Relaxed structures from a DFT study of these cases:
- Si vacancy in Ta2Si (I4/mcm)
- Ta vacancy in Ta2Si (I4/mcm)
- interstitial Si in Ta2Si (I4/mcm)
- interstitial Ta in Ta2Si (I4/mcm)
- Ta on Si's site in Ta2Si (I4/mcm)
- Si on Ta's site in Ta2Si (I4/mcm)

They can include metastable forms and reference structures, such as a clean host or a free molecule. Learned potentials proposed many of the starting structures, and made any amorphous part.

A periodic cell (Si63Ta128), relaxed in r2SCAN:
191
Lattice="-12.3327 0 -10.1034 0 -12.3327 10.1034 -12.3327 0 10.1034" pbc="T T T"
Si -12.333 0 -8.803
Ta -13.304 -2.027 -7.535
Ta -10.306 -0.971 -7.535
Ta -13.326 -4.086 -5.051
Ta -11.361 -2.027 -5.094
Ta -14.359 -0.971 -5.094
Ta -8.247 -0.994 -5.051
Si -12.332 -6.168 -3.788
Si -15.405 -3.057 -3.804
Si -9.275 -3.072 -3.804
Si -18.501 -0.001 -3.788
Si -12.333 0 -3.826
Si -6.165 0.001 -3.788
Ta -10.259 -7.175 -2.523
Ta -14.412 -5.155 -2.532
Ta -8.244 -5.155 -2.529
Ta -11.334 -4.087 -2.528
Ta -19.507 -2.074 -2.523
Ta -13.338 -2.074 -2.527
Ta -7.178 -2.079 -2.532
Ta -16.42 -0.999 -2.528
Ta -10.258 -1.006 -2.527
Ta -4.089 -1.008 -2.523
Si -12.337 -6.166 -1.263
Si -15.416 -3.082 -1.269
Si -9.25 -3.083 -1.269
Si -12.333 0 -1.273
Si -6.166 -0.005 -1.263
Ta -13.338 -10.258 0.001
Ta -11.334 -8.245 0.002
Ta -14.412 -7.178 0.006
Ta -8.244 -7.178 0.004
Ta -16.423 -5.16 -0.001
Ta -10.259 -5.158 -0.003
Ta -19.51 -4.089 0.004
Ta -13.34 -4.089 -0.003
Ta -7.173 -4.091 -0.001
Ta -17.491 -2.074 -0.003
Ta -11.325 -2.074 -0.004
Ta -5.155 -2.079 0.006
Ta -20.578 -0.999 0.002
Ta -14.406 -1.008 -0.004
Ta -8.244 -1.008 -0.003
Ta -2.074 -1.006 0.001
Si -15.405 -9.275 1.278
Si -9.275 -9.261 1.278
Si -18.499 -6.166 1.265
Si -12.332 -6.165 1.263
Si -6.166 -6.166 1.265
Si -21.593 -3.057 1.278
Si -15.417 -3.083 1.261
Si -9.25 -3.084 1.261
Si -3.057 -3.072 1.278
Si -18.497 -0.001 1.263
Si -12.333 0 1.261
Si -6.168 0.001 1.263
Ta -13.326 -8.247 2.525
Ta -7.183 -8.247 2.525
Ta -16.419 -7.183 2.525
Ta -10.256 -7.17 2.529
Ta -4.091 -7.174 2.525
Ta -14.408 -5.16 2.525
Ta -8.242 -5.159 2.525
Ta -2.077 -5.162 2.529
Ta -20.579 -5.149 2.525
Ta -17.492 -4.091 2.525
Ta -11.326 -4.09 2.526
Ta -5.149 -4.086 2.525
Ta -19.503 -2.077 2.529
Ta -13.34 -2.075 2.524
Ta -7.173 -2.075 2.525
Ta -16.423 -1.007 2.526
Ta -10.257 -1.008 2.524
Ta -4.086 -0.994 2.525
Ta -14.359 -11.361 2.568
Ta -11.361 -10.306 2.568
Si -15.401 -9.265 3.789
Si -9.265 -9.265 3.789
Si -18.499 -6.166 3.789
Si -12.333 -6.167 3.789
Si -6.166 -6.166 3.789
Si -21.597 -3.068 3.789
Si -15.417 -3.084 3.789
Si -9.249 -3.084 3.789
Si -3.068 -3.068 3.789
Si -18.5 0 3.789
Si -12.333 0 3.789
Si -6.166 0 3.789
Ta -10.306 -11.361 5.009
Ta -13.304 -10.306 5.009
Ta -7.17 -10.256 5.048
Ta -14.409 -7.17 5.048
Ta -22.588 -5.162 5.048
Ta -5.162 -2.077 5.048
Ta -16.418 -11.339 5.053
Ta -19.505 -10.257 5.053
Ta -17.482 -8.247 5.053
Ta -11.339 -8.247 5.053
Ta -5.159 -8.242 5.052
Ta -20.574 -7.174 5.052
Ta -8.247 -7.183 5.053
Ta -2.075 -7.173 5.053
Ta -16.424 -5.159 5.052
Ta -10.257 -5.16 5.053
Ta -4.086 -5.149 5.053
Ta -19.516 -4.086 5.053
Ta -13.34 -4.09 5.052
Ta -7.174 -4.091 5.052
Ta -17.493 -2.075 5.053
Ta -11.325 -2.075 5.053
Ta -14.408 -1.008 5.053
Ta -8.243 -1.007 5.052
Si -15.39 -9.261 6.3
Si -9.261 -9.275 6.3
Si -21.582 -9.249 6.316
Si -3.084 -9.25 6.316
Si -18.499 -6.166 6.313
Si -12.334 -6.165 6.315
Si -6.166 -6.166 6.313
Si -15.416 -3.084 6.316
Si -9.249 -3.083 6.316
Si -12.333 0 6.317
Ta -20.577 -11.325 7.58
Ta -14.407 -11.327 7.576
Ta -8.245 -11.334 7.576
Ta -2.074 -11.325 7.582
Ta -23.658 -10.259 7.582
Ta -17.488 -10.254 7.571
Ta -11.327 -10.258 7.576
Ta -5.158 -10.259 7.581
Ta -19.506 -8.242 7.578
Ta -13.332 -8.245 7.576
Ta -7.178 -8.244 7.574
Ta -1.008 -8.244 7.58
Ta -16.422 -7.178 7.574
Ta -10.254 -7.178 7.571
Ta -4.091 -7.173 7.578
Ta -14.406 -5.158 7.581
Ta -8.242 -5.16 7.578
Ta -17.492 -4.091 7.578
Ta -11.325 -4.089 7.58
Ta -5.155 -4.089 7.574
Ta -13.34 -2.074 7.582
Ta -10.259 -1.008 7.582
Si -18.499 -12.328 8.84
Si -9.25 -9.25 8.835
Si -3.083 -9.25 8.846
Si -21.583 -9.25 8.846
Si -15.415 -9.25 8.835
Si -18.499 -6.166 8.84
Si -12.328 -6.166 8.84
Si -6.166 -6.166 8.84
Si -15.415 -3.083 8.846
Si -9.25 -3.082 8.846
Si -12.333 0 8.851
Ta -22.591 -11.327 10.105
Ta -16.421 -11.325 10.101
Ta -10.259 -11.325 10.099
Ta -4.087 -11.334 10.105
Ta -19.51 -10.254 10.11
Ta -13.34 -10.259 10.099
Ta -7.175 -10.259 10.1
Ta -17.492 -8.242 10.103
Ta -11.325 -8.244 10.101
Ta -5.155 -8.244 10.107
Ta -14.406 -7.175 10.1
Ta -8.242 -7.173 10.103
Ta -16.422 -5.155 10.107
Ta -10.254 -5.155 10.11
Ta -13.332 -4.087 10.105
Ta -11.327 -2.074 10.105
Si -15.416 -9.249 11.365
Si -9.249 -9.25 11.365
Si -12.334 -6.168 11.366
Ta -20.579 -11.339 12.628
Ta -14.408 -11.325 12.628
Ta -8.243 -11.326 12.629
Ta -17.493 -10.257 12.628
Ta -11.325 -10.257 12.628
Ta -5.162 -10.256 12.633
Ta -13.34 -8.243 12.629
Ta -7.174 -8.242 12.629
Ta -10.257 -7.173 12.628
Ta -11.339 -4.086 12.628
Si -15.417 -9.249 13.892
Si -9.249 -9.249 13.892
Si -12.333 -6.166 13.892
Ta -16.423 -11.326 15.155
Ta -10.257 -11.325 15.157
Ta -13.34 -10.257 15.157
Ta -11.326 -8.243 15.155

A periodic cell (Si63Ta129), relaxed in r2SCAN:
192
Lattice="-12.3327 0 -10.1034 0 -12.3327 10.1034 -12.3327 0 10.1034" pbc="T T T"
Si -12.333 0 -8.879
Ta -12.333 0 -6.315
Ta -13.352 -4.093 -5.054
Ta -8.24 -1.02 -5.054
Ta -11.313 -2.123 -4.997
Ta -14.455 -1.019 -4.997
Si -12.329 -6.161 -3.791
Si -15.418 -3.101 -3.772
Si -9.232 -3.085 -3.772
Si -18.493 -0.004 -3.791
Si -12.333 0 -3.751
Ta -14.405 -5.171 -2.521
Ta -11.314 -4.095 -2.517
Ta -13.335 -2.092 -2.491
Ta -7.162 -2.072 -2.521
Ta -16.428 -1.018 -2.517
Ta -10.241 -1.002 -2.491
Ta -4.097 -1.007 -2.531
Si -12.327 -6.166 -1.263
Si -15.42 -3.092 -1.255
Si -9.24 -3.087 -1.255
Si -18.499 -0.006 -1.263
Si -12.333 0 -1.248
Ta -13.335 -10.241 -0.034
Ta -11.314 -8.238 -0.009
Ta -14.405 -7.162 -0.005
Ta -8.237 -7.17 -0.003
Ta -16.426 -5.163 0.001
Ta -10.253 -5.161 0.004
Ta -19.503 -4.096 -0.003
Ta -13.339 -4.097 0.005
Ta -7.17 -4.093 0.001
Ta -17.494 -2.08 0.004
Ta -11.326 -2.08 0.008
Ta -5.171 -2.072 -0.005
Ta -20.57 -1.018 -0.009
Ta -14.413 -1.007 0.008
Ta -8.236 -1.007 0.005
Ta -2.092 -1.002 -0.034
Si -15.418 -9.232 1.247
Si -9.232 -9.248 1.247
Si -21.58 -3.101 1.247
Si -3.101 -3.085 1.247
Si -18.499 -6.166 1.264
Si -12.329 -6.172 1.265
Si -6.166 -6.166 1.264
Si -15.416 -3.085 1.265
Si -9.247 -3.083 1.265
Si -18.505 -0.004 1.265
Si -12.333 0 1.268
Ta -14.455 -11.313 2.471
Ta -8.24 -11.313 2.528
Ta -11.313 -10.21 2.471
Ta -13.352 -8.24 2.528
Ta -7.169 -8.241 2.527
Ta -16.424 -7.169 2.527
Ta -10.246 -7.164 2.522
Ta -4.094 -7.175 2.525
Ta -20.574 -5.164 2.527
Ta -14.408 -5.16 2.526
Ta -8.239 -5.158 2.525
Ta -23.646 -4.093 2.528
Ta -17.49 -4.094 2.525
Ta -11.323 -4.092 2.525
Ta -5.164 -4.092 2.527
Ta -19.496 -2.086 2.522
Ta -13.339 -2.078 2.529
Ta -7.173 -2.075 2.526
Ta -1.019 -2.123 2.471
Ta -22.543 -1.019 2.471
Ta -16.424 -1.009 2.525
Ta -10.254 -1.007 2.529
Ta -4.093 -1.02 2.528
Si -15.417 -9.248 3.789
Si -9.248 -9.248 3.789
Si -18.499 -6.166 3.789
Si -12.333 -6.168 3.789
Si -6.166 -6.166 3.789
Si -21.581 -3.084 3.789
Si -15.417 -3.085 3.789
Si -9.248 -3.085 3.789
Si -3.084 -3.084 3.789
Si -18.501 0 3.789
Si -12.333 0 3.789
Si -6.164 0 3.789
Ta -16.426 -11.313 5.05
Ta -11.313 -8.24 5.05
Ta -11.326 -2.078 5.048
Ta -14.411 -1.007 5.048
Ta -10.21 -11.313 5.106
Ta -19.506 -10.257 5.052
Ta -13.352 -10.21 5.106
Ta -7.164 -10.246 5.055
Ta -17.497 -8.241 5.051
Ta -5.158 -8.239 5.052
Ta -20.572 -7.175 5.052
Ta -14.419 -7.164 5.055
Ta -8.241 -7.169 5.051
Ta -2.075 -7.173 5.052
Ta -22.579 -5.169 5.055
Ta -16.426 -5.158 5.052
Ta -10.257 -5.16 5.052
Ta -4.092 -5.164 5.051
Ta -19.501 -4.092 5.051
Ta -13.342 -4.092 5.052
Ta -7.175 -4.094 5.052
Ta -17.492 -2.075 5.052
Ta -5.169 -2.086 5.055
Ta -8.241 -1.009 5.052
Si -6.172 -12.329 6.312
Si -21.58 -9.249 6.313
Si -15.433 -9.248 6.331
Si -9.248 -9.232 6.331
Si -3.083 -9.247 6.313
Si -18.499 -6.166 6.313
Si -12.337 -6.172 6.312
Si -6.166 -6.166 6.313
Si -15.418 -3.083 6.313
Si -9.249 -3.085 6.313
Si -12.333 0 6.309
Ta -20.568 -11.326 7.572
Ta -14.425 -11.33 7.612
Ta -8.238 -11.314 7.586
Ta -17.504 -10.26 7.583
Ta -5.161 -10.253 7.574
Ta -11.33 -10.241 7.612
Ta -19.502 -8.24 7.576
Ta -13.351 -8.238 7.586
Ta -7.17 -8.237 7.581
Ta -1.007 -8.236 7.572
Ta -22.585 -7.171 7.574
Ta -16.428 -7.17 7.581
Ta -10.26 -7.162 7.583
Ta -4.093 -7.17 7.576
Ta -20.57 -5.163 7.581
Ta -14.413 -5.161 7.574
Ta -8.24 -5.163 7.576
Ta -17.496 -4.093 7.576
Ta -11.326 -4.097 7.572
Ta -5.163 -4.096 7.581
Ta -13.34 -2.08 7.569
Ta -7.171 -2.08 7.574
Ta -10.253 -1.007 7.569
Si -6.166 -12.327 8.84
Si -21.573 -9.246 8.833
Si -15.425 -9.246 8.848
Si -9.246 -9.24 8.848
Si -3.087 -9.24 8.833
Si -18.499 -6.166 8.84
Si -12.338 -6.166 8.84
Si -6.166 -6.166 8.84
Si -15.425 -3.087 8.833
Si -9.246 -3.092 8.833
Si -12.333 0 8.826
Ta -22.573 -11.33 10.069
Ta -16.43 -11.326 10.109
Ta -10.253 -11.326 10.112
Ta -4.095 -11.314 10.095
Ta -19.494 -10.26 10.098
Ta -13.34 -10.253 10.112
Ta -7.171 -10.253 10.107
Ta -17.496 -8.24 10.105
Ta -11.326 -8.236 10.109
Ta -5.163 -8.237 10.1
Ta -14.413 -7.171 10.107
Ta -8.24 -7.17 10.105
Ta -16.428 -5.163 10.1
Ta -10.26 -5.171 10.098
Ta -13.351 -4.095 10.095
Ta -11.33 -2.092 10.069
Si -6.161 -12.329 11.369
Si -15.418 -9.249 11.368
Si -9.249 -9.247 11.368
Si -12.337 -6.161 11.369
Ta -14.411 -11.326 12.633
Ta -8.241 -11.323 12.629
Ta -17.492 -10.257 12.629
Ta -11.326 -10.254 12.633
Ta -5.169 -10.246 12.626
Ta -13.342 -8.241 12.629
Ta -7.175 -8.239 12.629
Ta -10.257 -7.173 12.629
Ta -14.419 -5.169 12.626
Si -15.417 -9.248 13.892
Si -9.248 -9.248 13.892
Si -12.333 -6.164 13.892
Ta -16.424 -11.323 15.156
Ta -10.254 -11.326 15.152
Ta -13.339 -10.254 15.152
Ta -11.323 -8.241 15.156
Ta -14.413 -11.326 17.673
Ta -11.326 -10.253 17.673

A periodic cell (Si65Ta127), relaxed in r2SCAN:
192
Lattice="-12.3327 0 -10.1034 0 -12.3327 10.1034 -12.3327 0 10.1034" pbc="T T T"
Si -12.344 -0.035 -8.848
Ta -11.329 -2.07 -5.065
Ta -8.25 -0.999 -5.056
Ta -13.34 -4.093 -5.047
Ta -14.413 -1.007 -5.05
Si -12.33 -6.17 -3.783
Si -15.417 -3.081 -3.784
Si -9.255 -3.08 -3.795
Ta -10.244 -7.164 -2.524
Ta -14.406 -5.161 -2.523
Ta -17.491 -4.091 -2.522
Ta -11.327 -4.094 -2.524
Ta -19.51 -2.072 -2.515
Ta -13.338 -2.074 -2.528
Ta -7.179 -2.071 -2.532
Ta -16.431 -1.003 -2.521
Ta -10.259 -1.005 -2.534
Si -12.327 -6.179 -1.26
Si -15.413 -3.082 -1.261
Si -9.251 -3.078 -1.265
Si -12.331 0.001 -1.266
Ta -13.336 -10.276 0
Ta -11.306 -8.246 0
Ta -14.403 -7.179 0
Ta -8.24 -7.165 0
Ta -16.42 -5.163 0
Ta -10.253 -5.155 0
Ta -19.506 -4.092 0
Ta -13.335 -4.099 0
Ta -7.177 -4.085 0
Ta -17.491 -2.076 0
Ta -11.328 -2.073 0
Ta -5.165 -2.073 0
Ta -20.599 -0.983 0
Ta -14.403 -1.004 0
Ta -8.246 -1.003 0
Ta -2.084 -1.01 0
Si -15.403 -9.255 1.26
Si -9.215 -9.238 1.255
Si -18.5 -6.169 1.261
Si -12.327 -6.179 1.26
Si -6.164 -6.159 1.264
Si -21.586 -3.077 1.259
Si -15.413 -3.082 1.261
Si -9.251 -3.078 1.265
Si -3.09 -3.085 1.264
Si -12.331 0.001 1.266
Ta -11.278 -10.304 2.427
Ta -14.418 -11.338 2.524
Ta -13.314 -8.268 2.53
Ta -7.167 -8.225 2.536
Ta -16.421 -7.176 2.523
Ta -10.244 -7.164 2.524
Ta -4.088 -7.174 2.531
Ta -20.579 -5.151 2.521
Ta -14.406 -5.161 2.523
Ta -8.237 -5.152 2.53
Ta -2.076 -5.162 2.531
Ta -17.491 -4.091 2.522
Ta -11.327 -4.094 2.524
Ta -5.162 -4.087 2.531
Ta -19.51 -2.072 2.515
Ta -13.338 -2.074 2.528
Ta -7.179 -2.071 2.532
Ta -1.025 -2.083 2.536
Ta -22.601 -0.993 2.494
Ta -16.431 -1.003 2.521
Ta -10.259 -1.005 2.534
Ta -4.097 -1.012 2.53
Si -12.338 -12.326 3.776
Si -15.412 -9.252 3.783
Si -9.256 -9.244 3.776
Si -18.501 -6.165 3.784
Si -12.33 -6.17 3.783
Si -6.162 -6.159 3.796
Si -21.589 -3.07 3.78
Si -15.417 -3.081 3.784
Si -9.255 -3.08 3.795
Si -3.09 -3.088 3.796
Ta -10.263 -11.319 5.022
Ta -13.337 -10.256 5.038
Ta -7.179 -10.253 5.038
Ta -17.489 -8.242 5.047
Ta -11.327 -8.245 5.038
Ta -20.575 -7.169 5.05
Ta -14.406 -7.176 5.044
Ta -22.592 -5.155 5.05
Ta -16.423 -5.16 5.043
Ta -19.51 -4.087 5.044
Ta -13.34 -4.093 5.047
Ta -17.495 -2.072 5.044
Ta -14.413 -1.007 5.05
Ta -16.427 -11.323 5.054
Ta -19.512 -10.253 5.065
Ta -5.157 -8.242 5.057
Ta -8.242 -7.169 5.054
Ta -2.074 -7.176 5.059
Ta -10.259 -5.155 5.054
Ta -4.09 -5.16 5.06
Ta -7.177 -4.087 5.059
Ta -11.329 -2.07 5.065
Ta -5.162 -2.072 5.059
Ta -8.25 -0.999 5.056
Si -18.512 -12.326 6.323
Si -12.331 -12.33 6.305
Si -6.17 -12.327 6.308
Si -15.412 -9.25 6.31
Si -9.252 -9.251 6.305
Si -3.08 -9.252 6.32
Si -21.589 -9.244 6.328
Si -18.494 -6.159 6.308
Si -12.332 -6.17 6.31
Si -6.168 -6.165 6.32
Si -15.423 -3.088 6.308
Si -9.256 -3.07 6.323
Ta -20.589 -11.314 7.61
Ta -14.405 -11.328 7.571
Ta -8.245 -11.324 7.569
Ta -2.085 -11.338 7.58
Ta -17.492 -10.251 7.58
Ta -11.322 -10.26 7.573
Ta -5.156 -10.255 7.579
Ta -0.982 -8.268 7.573
Ta -19.5 -8.225 7.568
Ta -13.336 -8.246 7.574
Ta -7.175 -8.244 7.575
Ta -16.42 -7.174 7.573
Ta -10.255 -7.177 7.571
Ta -4.089 -7.176 7.581
Ta -20.57 -5.152 7.573
Ta -14.408 -5.162 7.573
Ta -8.247 -5.151 7.583
Ta -17.495 -4.087 7.573
Ta -11.331 -4.09 7.58
Ta -13.357 -2.083 7.568
Ta -16.43 -1.012 7.573
Ta -10.268 -0.993 7.61
Ta -23.611 -10.304 7.677
Si -18.506 -12.329 8.845
Si -6.171 -12.331 8.838
Si -15.411 -9.252 8.839
Si -9.25 -9.251 8.837
Si -3.071 -9.255 8.843
Si -21.547 -9.238 8.848
Si -18.497 -6.159 8.84
Si -12.331 -6.171 8.839
Si -6.167 -6.169 8.842
Si -15.423 -3.085 8.84
Si -9.253 -3.077 8.845
Si -12.344 -0.035 8.848
Si -22.454 -11.461 10.103
Ta -16.422 -11.328 10.103
Ta -10.259 -11.323 10.103
Ta -4.094 -11.329 10.103
Ta -13.338 -10.258 10.103
Ta -7.177 -10.255 10.103
Ta -19.455 -10.237 10.103
Ta -17.479 -8.229 10.103
Ta -11.324 -8.244 10.103
Ta -5.15 -8.247 10.103
Ta -14.404 -7.178 10.103
Ta -8.245 -7.179 10.103
Ta -16.421 -5.161 10.103
Ta -10.255 -5.16 10.103
Ta -13.353 -4.103 10.103
Ta -11.345 -2.127 10.103
Si -18.506 -12.329 11.362
Si -6.171 -12.331 11.369
Si -15.411 -9.252 11.368
Si -9.25 -9.251 11.37
Si -12.331 -6.171 11.368
Ta -20.589 -11.314 12.597
Ta -14.405 -11.328 12.636
Ta -8.245 -11.324 12.638
Ta -17.492 -10.251 12.626
Ta -11.322 -10.26 12.634
Ta -5.156 -10.255 12.627
Ta -13.336 -8.246 12.633
Ta -7.175 -8.244 12.632
Ta -10.255 -7.177 12.636
Ta -11.331 -4.09 12.626
Si -18.512 -12.326 13.883
Si -12.331 -12.33 13.902
Si -6.17 -12.327 13.899
Si -15.412 -9.25 13.897
Si -9.252 -9.251 13.902
Si -12.332 -6.17 13.897
Ta -16.427 -11.323 15.153
Ta -10.263 -11.319 15.185
Ta -13.337 -10.256 15.169
Ta -11.327 -8.245 15.169
Si -12.338 -12.326 16.431
